Relaxed structures: Fm-3m Ag(100) on Fm-3m LiCl(100)

8 cells of Ag(100) on 5 of LiCl(100), with [010] along [01-3]; the film is strained by −1.6% and −1.6% in the plane and +2.2% along its normal. The learned potential PET-MAD placed the film on the substrate, for up to three pairs of terminations. DFT then relaxed up to 6 Å on each side of the interface, with the rest of the substrate held and the rest of the film rigid, and the same atoms of each slab alone.

The interface (Ag48Cl40Li40), relaxed in r2SCAN+rVV10:
128
Lattice="3.5939 7.1879 0 -7.1879 3.5939 0 0 0 44.8" pbc="T T F"
Cl -3.591 3.591 6.836
Cl 0.003 3.591 6.836
Cl -3.591 7.185 6.836
Cl 0.003 7.185 6.836
Cl -3.591 10.779 6.836
Li -1.794 1.8 7.012
Li -5.388 5.394 7.012
Li -1.794 5.394 7.012
Li 1.8 5.394 7.012
Li -1.794 8.988 7.012
Cl -1.797 1.795 9.443
Li -7.179 3.6 9.377
Li -3.585 3.6 9.377
Li 0.009 3.6 9.377
Cl -5.391 5.388 9.443
Cl -1.797 5.388 9.443
Cl 1.797 5.388 9.443
Li -3.585 7.194 9.377
Li 0.009 7.194 9.377
Cl -1.797 8.982 9.443
Cl 0 0 11.962
Li -1.797 1.797 11.962
Cl -3.594 3.594 11.962
Cl 0 3.594 11.962
Li -5.391 5.391 11.962
Li -1.797 5.391 11.962
Li 1.797 5.391 11.962
Cl -3.594 7.188 11.962
Cl 0 7.188 11.962
Li -1.797 8.985 11.962
Li 0 0 14.503
Cl -1.797 1.797 14.503
Li -3.594 3.594 14.503
Li 0 3.594 14.503
Cl -5.391 5.391 14.503
Cl -1.797 5.391 14.503
Cl 1.797 5.391 14.503
Li -3.594 7.188 14.503
Li 0 7.188 14.503
Cl -1.797 8.985 14.503
Cl 0 0 17.044
Li -1.797 1.797 17.044
Cl -3.594 3.594 17.044
Cl 0 3.594 17.044
Li -5.391 5.391 17.044
Li -1.797 5.391 17.044
Li 1.797 5.391 17.044
Cl -3.594 7.188 17.044
Cl 0 7.188 17.044
Li -1.797 8.985 17.044
Li 0 0 19.585
Cl -1.797 1.797 19.585
Li -3.594 3.594 19.585
Li 0 3.594 19.585
Cl -5.391 5.391 19.585
Cl -1.797 5.391 19.585
Cl 1.797 5.391 19.585
Li -3.594 7.188 19.585
Li 0 7.188 19.585
Cl -1.797 8.985 19.585
Cl -3.591 3.595 22.104
Cl 0.002 3.593 22.104
Li -5.386 5.391 22.137
Li -1.797 5.395 22.141
Li 1.795 5.386 22.141
Cl -3.593 7.188 22.105
Cl -0.001 7.189 22.103
Cl 3.594 7.187 22.103
Li -1.801 8.987 22.143
Li -1.795 1.797 22.152
Cl -1.791 1.795 24.649
Li -3.578 3.605 24.588
Li 0.008 3.582 24.591
Li -3.598 7.193 24.609
Li -0.012 7.198 24.581
Li 3.589 7.177 24.586
Cl -5.38 5.387 24.653
Cl -1.794 5.401 24.656
Cl 1.789 5.381 24.655
Cl -1.804 8.993 24.655
Ag 1.567 4.523 27.628
Ag -4.711 5.416 27.619
Ag -2.013 6.327 27.631
Ag -2.922 9.022 27.638
Ag -0.227 0.931 27.685
Ag -3.812 2.722 27.689
Ag -1.125 3.621 27.678
Ag 0.678 7.224 27.701
Ag -2.019 1.832 29.742
Ag 0.685 2.736 29.703
Ag -5.615 3.629 29.709
Ag -2.928 4.532 29.705
Ag -0.222 5.419 29.712
Ag 2.482 6.312 29.715
Ag -3.817 7.216 29.675
Ag -1.131 8.109 29.717
Ag -0.218 0.932 31.78
Ag -3.822 2.729 31.78
Ag -1.121 3.63 31.779
Ag 1.579 4.522 31.775
Ag -4.715 5.428 31.773
Ag -2.025 6.32 31.775
Ag 0.676 7.215 31.781
Ag -2.919 9.011 31.776
Ag -2.02 1.829 33.851
Ag 0.675 2.727 33.851
Ag -5.614 3.626 33.851
Ag -2.918 4.524 33.851
Ag -0.223 5.423 33.851
Ag 2.473 6.321 33.851
Ag -3.817 7.22 33.851
Ag -1.122 8.118 33.851
Ag -0.226 0.928 35.944
Ag -3.82 2.725 35.944
Ag -1.125 3.623 35.944
Ag 1.571 4.522 35.944
Ag -4.719 5.42 35.944
Ag -2.023 6.319 35.944
Ag 0.672 7.217 35.944
Ag -2.922 9.014 35.944
Ag -2.025 1.828 37.999
Ag 0.671 2.726 37.999
Ag -5.619 3.624 37.999
Ag -2.923 4.523 37.999
Ag -0.228 5.421 37.999
Ag 2.468 6.32 37.999
Ag -3.822 7.219 37.999
Ag -1.126 8.117 37.999

The strained slab of Fm-3m Ag(100) alone (Ag48), relaxed in r2SCAN+rVV10:
48
Lattice="3.5939 7.1879 0 -7.1879 3.5939 0 0 0 24" pbc="T T F"
Ag -0.225 0.93 6.809
Ag -3.819 2.727 6.809
Ag -1.124 3.626 6.809
Ag 1.572 4.524 6.809
Ag -4.718 5.423 6.809
Ag -2.022 6.321 6.809
Ag 0.673 7.22 6.809
Ag -2.921 9.017 6.809
Ag -2.021 1.828 8.865
Ag 0.675 2.727 8.865
Ag -5.615 3.625 8.865
Ag -2.919 4.524 8.865
Ag -0.224 5.422 8.865
Ag 2.472 6.321 8.865
Ag -3.818 7.219 8.865
Ag -1.122 8.117 8.865
Ag -0.222 0.93 10.958
Ag -3.816 2.727 10.958
Ag -1.121 3.625 10.958
Ag 1.575 4.524 10.958
Ag -4.715 5.422 10.958
Ag -2.019 6.321 10.958
Ag 0.676 7.219 10.958
Ag -2.918 9.016 10.958
Ag -2.018 1.829 13.043
Ag 0.678 2.727 13.043
Ag -5.612 3.626 13.043
Ag -2.916 4.524 13.043
Ag -0.221 5.423 13.043
Ag 2.475 6.321 13.043
Ag -3.815 7.219 13.043
Ag -1.119 8.118 13.043
Ag -0.224 0.928 15.136
Ag -3.818 2.725 15.136
Ag -1.123 3.623 15.136
Ag 1.573 4.522 15.136
Ag -4.717 5.42 15.136
Ag -2.021 6.319 15.136
Ag 0.674 7.217 15.136
Ag -2.92 9.014 15.136
Ag -2.023 1.827 17.191
Ag 0.673 2.726 17.191
Ag -5.617 3.624 17.191
Ag -2.921 4.523 17.191
Ag -0.226 5.421 17.191
Ag 2.47 6.32 17.191
Ag -3.82 7.218 17.191
Ag -1.124 8.117 17.191
